Relaxed surfaces of CdSnSb2 (I-42d)

Miller indices refer to the conventional cell with roughly a = 6.6 Å, c = 13.0 Å. A slab's termination, or an adsorbate's site, needn't be the most stable one. Unless it was free, the lattice is the bulk crystal's, which may come from another functional.

A (101) slab (12 Cd, 24 Sb and 12 Sn atoms), relaxed in r2SCAN+rVV10 with the first 26 atoms held:
48
Lattice="7.8304 0 0 -2.5181 11.7546 0 0 0 31.6403" pbc="T T F"
Sn 3.915 5.308 11.505
Sn -1.259 11.186 11.505
Sb -0.037 1.786 12.23
Sb 2.619 7.664 12.23
Cd 5.174 1.2 12.943
Cd 0 7.078 12.943
Sb 3.878 3.548 13.663
Sb -1.296 9.426 13.663
Cd 1.259 2.97 14.382
Cd 3.915 8.847 14.382
Sb -0.032 5.323 15.095
Sb 2.624 11.2 15.095
Sn 5.174 4.739 15.82
Sn 0 10.617 15.82
Sb 1.227 1.222 16.539
Sb 3.883 7.1 16.539
Sn 6.433 0.631 17.258
Sn 1.259 6.509 17.258
Sb 5.137 2.987 17.984
Sb -0.037 8.864 17.984
Cd 2.518 2.401 18.697
Cd 5.174 8.278 18.697
Sb 1.222 4.749 19.416
Sb 3.878 10.626 19.416
Cd 6.433 4.17 20.135
Cd 1.259 10.048 20.135
Sb 6.649 2.875 7.48
Sb 2.065 7.113 7.855
Cd 7.46 0.395 8.097
Cd -0.491 7.645 8.801
Cd 4.343 2.181 8.903
Sb 2.535 4.48 9.147
Sb 5.453 9.762 9.286
Sn 2.679 9.117 9.847
Sn -0.019 3.52 9.992
Sb 1.399 11.741 10.607
Sb 6.529 5.877 10.782
Sb 2.558 0.639 20.884
Sb 5.118 6.578 20.978
Sn 7.726 0.168 21.63
Sn 2.427 5.958 21.623
Sb 0.844 8.223 22.233
Sn 3.834 2.545 22.468
Sb 6.891 2.746 22.581
Sb 1.629 3.94 23.535
Sn 6.203 7.466 23.545
Cd 2.958 9.361 23.475
Sb 5.431 10.294 23.956

A (101) slab (6 Cd, 12 Sb and 6 Sn atoms), relaxed in r2SCAN+rVV10 with the first 12 atoms held:
24
Lattice="6.4497 0 0 -3.2248 7.1356 0 0 0 30.9211" pbc="T T F"
Sb 1.612 6.366 11.511
Cd 3.225 4.221 12.224
Sb 1.619 2.072 12.943
Cd 0 7.06 13.663
Sb -1.612 4.915 14.376
Sn 0 2.763 15.101
Sb 4.83 0.615 15.82
Sn 3.225 5.602 16.539
Sb 1.612 3.451 17.265
Cd 3.225 1.306 17.978
Sb -1.606 6.293 18.697
Cd 0 4.145 19.416
Sb 2.295 5.844 7.194
Cd 2.762 3.205 8.159
Sb 1.349 0.486 8.346
Sn 0.19 5.752 9.166
Sb -1.529 3.539 9.968
Sn 0.038 1.333 10.728
Sb 4.705 2.062 20.222
Sn 3.228 7.103 20.884
Sb 1.844 4.684 21.489
Sn 3.533 2.716 22.799
Cd -0.097 6.023 22.818
Sb 1.305 0.829 23.258

A (211) slab (8 Cd, 16 Sb and 8 Sn atoms), relaxed in r2SCAN+rVV10 with the first 12 atoms held:
32
Lattice="7.8304 0 0 -0.1381 12.0205 0 0 0 25.2866" pbc="T T F"
Cd 6.433 5.995 10.706
Sb 3.814 6.851 11.052
Cd 5.174 1.7 11.41
Sb 2.555 2.552 11.764
Sn 3.777 9.425 12.113
Sb 1.153 10.284 12.47
Sn 2.518 5.13 12.816
Sb 7.724 5.993 13.165
Cd 1.259 0.835 13.519
Sb 6.471 1.69 13.865
Cd 7.692 8.56 14.223
Sb 5.073 9.412 14.577
Sb 2.639 4.301 7.281
Sn 5.451 4.759 7.367
Sb 0.916 0.11 7.931
Sb 7.331 7.663 8.561
Cd 3.27 11.413 8.63
Cd 1.96 6.492 8.899
Sn 1.333 2.678 9.204
Sb 6.447 3.366 9.59
Sn 0.01 10.101 9.844
Sb 5.251 11.116 10.43
Sn 6.434 4.205 15.068
Sb 3.748 5.251 15.382
Sn 5.171 12.011 15.687
Cd 3.077 8.002 15.904
Sb 2.702 0.918 15.98
Cd 1.957 3.53 16.652
Sb 0.623 8.44 17.065
Sn 0.835 11.156 17.126
Sb 7.25 3.541 17.755
Sb 6.672 0.724 18.109

A (110) slab (6 Cd, 12 Sb and 6 Sn atoms), relaxed in r2SCAN+rVV10:
24
Lattice="7.8304 0 0 -2.5181 7.4145 0 0 0 25.7911" pbc="T T F"
Sb 2.648 6.518 6.529
Sb -0.127 2.843 6.936
Sn 7.447 0.128 7.613
Cd 2.375 3.986 7.662
Cd 1.688 7.284 9.09
Sn -1.19 3.714 9.399
Sb -1.046 6.53 9.427
Sb 4.022 2.672 9.493
Sb 2.754 6.398 11.59
Sb 0.072 2.74 11.736
Cd -2.456 7.37 11.748
Sn 2.75 3.595 11.84
Cd -1.197 3.663 14.043
Sn 1.491 7.302 13.951
Sb -1.187 6.447 14.055
Sb 4.013 2.691 14.201
Sb 2.763 6.38 16.298
Sn 0.069 0.006 16.392
Sb 0.213 2.823 16.364
Cd 2.947 3.577 16.701
Cd 3.634 0.279 18.129
Sn 6.188 3.835 18.178
Sb -1.386 6.55 18.855
Sb 3.907 2.811 19.262

A (312) slab (12 Cd, 24 Sb and 12 Sn atoms), relaxed in r2SCAN+rVV10 with the first 16 atoms held:
48
Lattice="7.8304 0 0 -2.7943 17.4097 0 0 0 24.5832" pbc="T T F"
Sn 1.259 1.963 11.075
Cd 2.518 6.315 11.075
Cd 3.777 10.668 11.075
Sn 5.036 15.02 11.075
Sb 6.465 2.753 11.566
Sb -0.101 7.099 11.562
Sb 1.158 11.457 11.554
Sb 2.412 15.816 11.558
Cd 5.174 0.768 13.017
Cd 6.433 5.121 13.017
Sn -0.138 9.473 13.017
Sn 1.121 13.826 13.017
Sb 2.555 1.552 13.504
Sb 3.814 5.909 13.496
Sb 5.068 10.268 13.5
Sb -1.504 14.616 13.509
Sn 3.896 12.577 6.921
Sb 5.005 1.185 7.051
Sb 6.137 5.48 7.337
Sb -0.186 9.715 7.312
Sn 2.573 9.99 7.705
Cd 0.797 4.627 7.903
Cd 7.33 0.251 7.978
Sb 1.711 13.882 8.111
Cd 1.527 16.567 8.879
Sn 5.375 3.229 8.965
Sn 6.571 7.749 9.06
Cd -0.075 11.966 9.061
Sb 3.816 8.283 9.512
Sb 5.093 12.633 9.587
Sb -1.273 16.933 9.615
Sb 2.718 3.922 9.653
Sn 2.47 3.918 15.053
Sn 3.898 8.276 15.074
Cd -1.285 16.909 15.101
Cd 5.151 12.53 15.213
Sb 6.724 0.484 15.35
Sb -0.24 4.664 15.54
Sb 1.252 9.183 15.456
Sb 2.344 13.484 15.56
Sn 1.934 16.223 16.249
Cd -0.566 7.277 16.454
Cd 0.349 11.697 16.51
Sn 6.587 2.567 17.309
Sb 3.662 2.905 17.466
Sb 2.756 0.192 17.609
Sb 5.105 8.604 17.62
Sb 5.747 11.423 17.745

A (102) slab (10 Cd, 20 Sb and 10 Sn atoms), relaxed in r2SCAN+rVV10:
40
Lattice="6.4497 0 0 0 18.1235 0 0 0 23.4505" pbc="T T F"
Sb 1.489 13.69 6.633
Sb 1.36 9.058 6.709
Sb 1.639 18.101 6.862
Sb 1.472 4.373 6.959
Cd 2.794 6.824 7.498
Cd 2.762 11.33 7.495
Sn 2.877 15.745 7.718
Sn 2.98 2.2 7.82
Sn 0.18 9.074 9.231
Sb 5 11.379 9.214
Sb 4.905 6.833 9.332
Cd 0.379 13.544 9.255
Sn 0.088 4.56 9.428
Cd 0.215 18.014 9.356
Sb 5.011 15.752 9.515
Sb 5.041 2.176 9.638
Cd 3.276 6.842 11.598
Sn 3.452 11.328 11.572
Sb 1.738 4.501 11.725
Sb 1.682 9.123 11.665
Sb 1.74 13.563 11.725
Sb 1.682 18.002 11.785
Cd 3.276 2.16 11.853
Sn 3.452 15.798 11.878
Sb 5.041 6.826 13.812
Sb 5.011 11.374 13.935
Sn 0.088 4.442 14.023
Sb 4.905 2.17 14.119
Cd 0.215 9.112 14.094
Cd 0.379 13.581 14.196
Sb 5 15.746 14.236
Sn 0.18 18.051 14.219
Sn 2.98 6.802 15.63
Sn 2.877 11.381 15.733
Cd 2.794 2.178 15.952
Cd 2.762 15.796 15.955
Sb 1.472 4.629 16.492
Sb 1.639 9.025 16.588
Sb 1.36 18.068 16.741
Sb 1.489 13.435 16.817

A (001) slab (8 Cd, 16 Sb and 8 Sn atoms), relaxed in r2SCAN+rVV10:
32
Lattice="6.4497 0 0 0 12.8993 0 0 0 27.1106" pbc="T T F"
Sb 4.332 2.298 6.874
Sb 2.118 4.152 6.874
Sn 0 9.675 8.44
Sn 0 3.225 8.602
Cd 3.693 0.517 8.869
Cd 2.757 5.933 8.869
Sb 1.542 8.066 10.198
Sb 4.907 11.283 10.198
Sb 1.519 1.535 10.311
Sb 4.931 4.915 10.311
Cd 3.225 3.225 11.802
Cd 3.225 9.675 11.776
Sn 0.019 6.506 12.018
Sn 6.431 12.843 12.018
Sb 4.837 1.673 13.555
Sb 1.612 4.776 13.555
Sb 4.837 8.208 13.555
Sb 1.612 11.141 13.555
Sn 3.206 6.506 15.093
Sn 3.243 12.843 15.093
Cd 0 3.225 15.309
Cd 0 9.675 15.335
Sb 1.706 1.535 16.8
Sb 4.744 4.915 16.8
Sb 1.683 8.066 16.913
Sb 4.767 11.283 16.913
Cd 5.982 0.517 18.242
Cd 0.468 5.933 18.242
Sn 3.225 3.225 18.508
Sn 3.225 9.675 18.671
Sb 5.343 2.298 20.237
Sb 1.107 4.152 20.237

A (103) slab (6 Cd, 12 Sb and 6 Sn atoms), relaxed in r2SCAN+rVV10 with the first 10 atoms held:
24
Lattice="6.4497 0 0 -3.2248 11.5807 0 0 0 24.5757" pbc="T T F"
Sb -1.612 9.213 10.296
Sn 0 11.441 10.735
Sb 1.606 2.082 11.178
Sn 3.225 4.303 11.621
Sb 1.612 6.531 12.061
Cd 3.225 8.747 12.508
Sb 1.619 10.968 12.951
Cd 0 1.609 13.394
Sb 4.837 3.825 13.841
Sn 0 6.053 14.28
Sb 1.401 7.495 7.223
Sn 2.064 4.866 8.026
Sb 4.51 0.281 8.211
Sn 2.808 9.532 8.455
Cd -0.395 2.372 9.246
Sb 4.673 4.849 9.248
Cd 0.041 6.985 9.737
Sb -1.531 8.354 14.721
Sn 0.044 10.681 15.261
Cd 2.671 3.773 15.704
Sb 1.179 0.942 15.88
Cd 2.655 8.145 16.404
Sb 1.156 5.788 16.824
Sb 2.273 10.89 17.123

A (101) slab (12 Cd, 24 Sb and 12 Sn atoms), relaxed in r2SCAN+rVV10:
48
Lattice="6.4497 0 0 0 14.2711 0 0 0 31.6403" pbc="T T F"
Sb 5.557 12.945 7.3
Sb 4.869 7.698 8.169
Cd 6.096 10.275 8.241
Sb 1.216 0.429 8.439
Cd 2.195 3.4 8.521
Sn 0.252 5.538 8.984
Sn 3.445 12.97 9.255
Sb 1.942 10.621 9.81
Sb 4.74 3.594 9.893
Sn 3.475 8.367 10.58
Sn 6.273 1.343 10.772
Sb 1.562 6.434 11.358
Sb 4.767 13.456 11.668
Cd 0.194 11.343 11.924
Cd 3.246 4.366 12.144
Sb 1.638 2.145 12.805
Sb 4.963 9.241 12.831
Cd 0.044 7.055 13.618
Cd 3.121 14.246 13.794
Sb 1.519 12.042 14.336
Sb 4.848 4.924 14.361
Sn 0.047 2.763 15.05
Sn 3.255 9.941 14.999
Sb 1.659 7.748 15.772
Sb 4.883 0.618 15.868
Sn 3.272 5.603 16.591
Sn 0.031 12.696 16.641
Sb 1.624 3.442 17.279
Sb 4.744 10.595 17.304
Cd 6.346 8.391 17.846
Cd 3.269 1.311 18.022
Sb 4.863 6.221 18.836
Sb 1.738 13.395 18.809
Cd 0.021 4 19.497
Cd 3.419 11.294 19.717
Sb 1.542 9.181 19.972
Sb 4.787 1.932 20.282
Sn 3.048 7.023 20.868
Sn 0.25 -0.001 21.061
Sb 1.515 4.772 21.748
Sb 5.167 12.016 21.83
Sn 0.22 9.666 22.385
Sn 3.477 2.828 22.656
Cd 5.42 4.965 23.12
Sb 4.441 7.937 23.201
Cd 2.871 12.361 23.399
Sb 1.644 0.668 23.471
Sb 2.332 9.692 24.34

A (211) slab (16 Cd, 32 Sb and 16 Sn atoms), relaxed in r2SCAN+rVV10 with the first 22 atoms held:
64
Lattice="12.0213 0 0 0.1799 15.6599 0 0 0 25.6323" pbc="T T F"
Sb 7.713 0.012 11.061
Sb 7.803 7.842 11.061
Sn 2.64 6.542 11.41
Sn 2.73 14.371 11.41
Sb 3.44 1.326 11.767
Sb 3.53 9.156 11.767
Sn 10.291 0.02 12.113
Sn 10.381 7.85 12.113
Sb 11.184 2.634 12.462
Sb 11.274 10.464 12.462
Cd 6.011 1.328 12.816
Cd 6.101 9.158 12.816
Sb 6.896 3.937 13.162
Sb 6.986 11.767 13.162
Cd 1.73 2.636 13.519
Cd 1.82 10.466 13.519
Sb 2.612 5.245 13.874
Sb 2.702 13.075 13.874
Sn 9.471 3.945 14.223
Sn 9.561 11.775 14.223
Sb 10.36 6.559 14.58
Sb 10.45 14.389 14.58
Sb 5.241 1.748 7.324
Sb 1 3.042 7.744
Sb 0.933 10.808 7.712
Sb 4.915 8.164 7.798
Cd 4.764 14.915 8.166
Sb 8.521 11.752 8.275
Sb 8.733 4.24 8.431
Cd 0.29 8.399 8.66
Cd 0.408 0.667 8.817
Sn 7.262 9.392 8.863
Sn 7.498 1.912 8.991
Sn 3.391 2.887 9.221
Sn 3.278 10.227 9.18
Sb 4.545 5.658 9.53
Cd 11.097 3.623 9.808
Cd 10.964 11.378 9.763
Sb 4.503 12.774 9.798
Sb 12.081 14.138 10.336
Sb 12.02 6.323 10.367
Cd 7.132 5.121 10.623
Cd 7.297 12.877 10.581
Sn 5.295 13.239 14.887
Sn 5.17 5.231 15.031
Sb 5.875 7.964 15.349
Sb 5.89 0.252 15.441
Sb 1.772 1.034 15.849
Cd 0.942 6.518 15.765
Cd 8.627 0.57 15.919
Cd 8.567 8.283 15.902
Cd 0.975 14.029 15.902
Sb 1.641 9.203 16.02
Sb 9.762 10.68 16.845
Sb 9.475 3.062 16.92
Sn 0.294 3.054 16.958
Sb 4.568 11.723 17.222
Sn 4.084 8.835 17.449
Sn 4.076 1.202 17.534
Sb 4.517 4.119 17.591
Cd 7.308 11.718 17.604
Sb 1.848 5.047 18.088
Sb 2.117 12.903 18.248
Sn 0.451 10.479 18.306

A (103) slab (12 Cd, 24 Sb and 12 Sn atoms), relaxed in r2SCAN+rVV10 with the first 18 atoms held:
48
Lattice="6.4497 0 0 0 23.1614 0 0 0 25.0151" pbc="T T F"
Sb 1.606 2.082 10.735
Sb 4.83 13.662 10.735
Sn 3.225 4.303 11.178
Sn 0 15.884 11.178
Sb 1.612 6.531 11.618
Sb 4.837 18.111 11.618
Cd 3.225 8.747 12.064
Cd 0 20.327 12.064
Sb 1.619 10.968 12.508
Sb 4.844 22.549 12.508
Cd 0 1.609 12.951
Cd 3.225 13.19 12.951
Sb 4.837 3.825 13.398
Sb 1.612 15.406 13.398
Sn 0 6.053 13.837
Sn 3.225 17.633 13.837
Sb 4.83 8.274 14.28
Sb 1.606 19.855 14.28
Sb 2.439 6.563 7.398
Sb 4.565 0.136 7.812
Sb 1.553 11.529 7.828
Sn 2.989 9.137 8.373
Sb 1.115 16.192 8.6
Sn 5.535 20.693 8.558
Sb 4.457 4.908 8.684
Cd 5.987 2.259 8.838
Cd 2.689 13.902 8.941
Cd 0.174 6.609 9.213
Cd 2.816 18.041 9.707
Sb 1.631 20.656 9.707
Sb 5.188 8.977 10.01
Sn 0.04 11.448 10.227
Sn 3.176 22.961 10.228
Sn 6.401 10.556 14.787
Sn 3.265 22.069 14.788
Sb 1.963 1.379 15.005
Sb 4.856 12.861 15.308
Cd 6.041 15.476 15.308
Cd 3.399 3.747 15.802
Cd 5.913 19.615 16.074
Cd 2.762 8.097 16.177
Sb 1.232 5.448 16.331
Sb 4.34 17.325 16.415
Sn 2.31 12.825 16.457
Sn 6.214 1.219 16.642
Sb 1.34 10.22 17.203
Sb 4.777 21.988 17.187
Sb 5.664 3.793 17.617

A (110) slab (10 Cd, 20 Sb and 10 Sn atoms), relaxed in r2SCAN+rVV10 with the first 16 atoms held:
40
Lattice="7.8304 0 0 -2.5181 7.4145 0 0 0 34.9123" pbc="T T F"
Sn 3.915 0 14.036
Sb 3.953 2.784 14.04
Cd -1.259 3.707 14.036
Sb -1.227 6.484 14.031
Sn 0 0 16.316
Sb 0.037 2.784 16.311
Cd 2.656 3.707 16.316
Sb 2.688 6.484 16.321
Cd 3.915 0 18.596
Sb 3.947 2.777 18.592
Sn -1.259 3.707 18.596
Sb -1.222 6.492 18.601
Cd 0 0 20.877
Sb 0.032 2.777 20.881
Sn 2.656 3.707 20.877
Sb 2.693 6.492 20.872
Sb 2.53 6.645 6.542
Sb -0.225 2.912 6.89
Sn 7.366 0.203 7.591
Cd 2.264 4.083 7.585
Cd 1.607 7.35 9.144
Sb 3.913 2.752 9.393
Sn 6.537 3.772 9.356
Sb -1.137 6.588 9.41
Cd 7.82 0.016 11.737
Sb -0.025 2.806 11.694
Sn 2.64 3.682 11.723
Sb 2.66 6.496 11.655
Cd 6.561 3.723 23.176
Sb -1.284 6.513 23.219
Sn 1.381 7.39 23.189
Sb 3.919 2.789 23.258
Sb 0.122 2.881 25.502
Sb 2.654 6.46 25.519
Sn 7.796 0.065 25.556
Cd 2.866 3.643 25.769
Cd 3.523 0.376 27.327
Sn 6.107 3.911 27.322
Sb -1.484 6.619 28.022
Sb 3.789 2.938 28.37

A (100) slab (12 Cd, 24 Sb and 12 Sn atoms), relaxed in r2SCAN+rVV10 with the first 12 atoms held:
48
Lattice="6.4497 0 0 0 12.7306 0 0 0 33.7425" pbc="T T F"
Sn 3.225 0 15.259
Sn 0 3.183 15.259
Cd 3.225 6.365 15.259
Cd 0 9.548 15.259
Sb 4.837 1.591 16.878
Sb 1.619 4.774 16.871
Sb 4.837 7.957 16.865
Sb 1.606 11.139 16.871
Cd 0 0 18.484
Cd 3.225 3.183 18.484
Sn 0 6.365 18.484
Sn 3.225 9.548 18.484
Sb 4.476 3.786 6.915
Sb 2.383 1.792 7.098
Sn 0.112 2.87 8.71
Cd 3.731 5.677 8.809
Sn 3.746 12.569 8.77
Cd 5.702 10.489 9.09
Sb 4.801 7.967 10.112
Sb 1.47 4.854 10.205
Sb 1.659 11.314 10.251
Sb 4.979 1.544 10.621
Cd 3.148 3.286 11.817
Sn 3.092 9.474 11.833
Sn 6.38 6.434 11.935
Cd 0.104 12.622 12.192
Sb 1.685 1.652 13.617
Sb 4.783 4.777 13.579
Sb 1.583 7.939 13.604
Sb 4.755 11.014 13.582
Sb 1.641 1.574 20.138
Sb 1.54 8.018 20.126
Sb 4.92 4.649 20.161
Sb 4.891 11.142 20.164
Cd 3.121 6.256 21.55
Sn 3.295 0.068 21.808
Sn 0.133 3.109 21.909
Cd 0.077 9.652 21.925
Sb 4.696 7.909 23.121
Sb 1.566 4.949 23.491
Sb 1.755 11.219 23.538
Sb 4.874 1.602 23.63
Cd 3.973 4.124 24.653
Cd 5.943 12.042 24.933
Sn 5.929 6.204 24.973
Sn 3.113 9.235 25.032
Sb 0.842 8.157 26.645
Sb 5.199 10.151 26.828
